Relaxed structures from a DFT study of a free-standing (100) film of 8 cation layers cut from monoclinic (P21/c) ZrO2; bare

They can include metastable forms, forms that only their symmetry keeps from distorting, and reference structures, such as a clean host or a free molecule. Many lattices were held, and may come from another functional. Learned potentials proposed many of the starting structures, and made any amorphous part.

A film (32 O and 16 Zr atoms), relaxed in r2SCAN+rVV10:
48
Lattice="5.2336 0 0 0 5.2913 0 0 0 33.4" pbc="T T F"
O 0.97 1.372 6.98
O 1.663 4.017 6.98
Zr 2.26 0.322 8.014
Zr 0.373 2.968 8.015
O 3.871 1.616 8.78
O 3.995 4.261 8.78
O 1.35 1.764 9.457
O 1.283 4.41 9.457
Zr 4.981 0.392 10.228
Zr 2.884 3.038 10.228
O 4.411 2.186 11.258
O 3.455 4.831 11.259
O 0.824 0.343 12.012
O 1.807 2.989 12.011
Zr 0.239 2.148 13.037
Zr 2.393 4.794 13.038
O 3.885 0.794 13.902
O 3.981 3.44 13.901
O 1.358 0.919 14.434
O 1.275 3.564 14.434
Zr 2.848 2.21 15.297
Zr 5.019 4.856 15.297
O 4.418 1.37 16.327
O 3.45 4.016 16.327
O 1.801 2.163 17.072
O 0.833 4.808 17.073
Zr 0.232 1.324 18.102
Zr 2.403 3.97 18.102
O 3.976 2.614 18.966
O 3.893 5.26 18.966
O 1.366 0.093 19.498
O 1.27 2.739 19.498
Zr 2.857 1.386 20.362
Zr 5.012 4.031 20.363
O 4.427 0.545 21.388
O 3.444 3.19 21.389
O 1.797 1.348 22.141
O 0.841 3.993 22.142
Zr 0.271 0.497 23.171
Zr 2.369 3.143 23.172
O 3.971 1.77 23.944
O 3.904 4.415 23.945
O 1.259 1.92 24.62
O 1.383 4.566 24.619
Zr 2.996 0.571 25.388
Zr 4.883 3.217 25.387
O 3.59 2.169 26.42
O 4.289 4.814 26.42
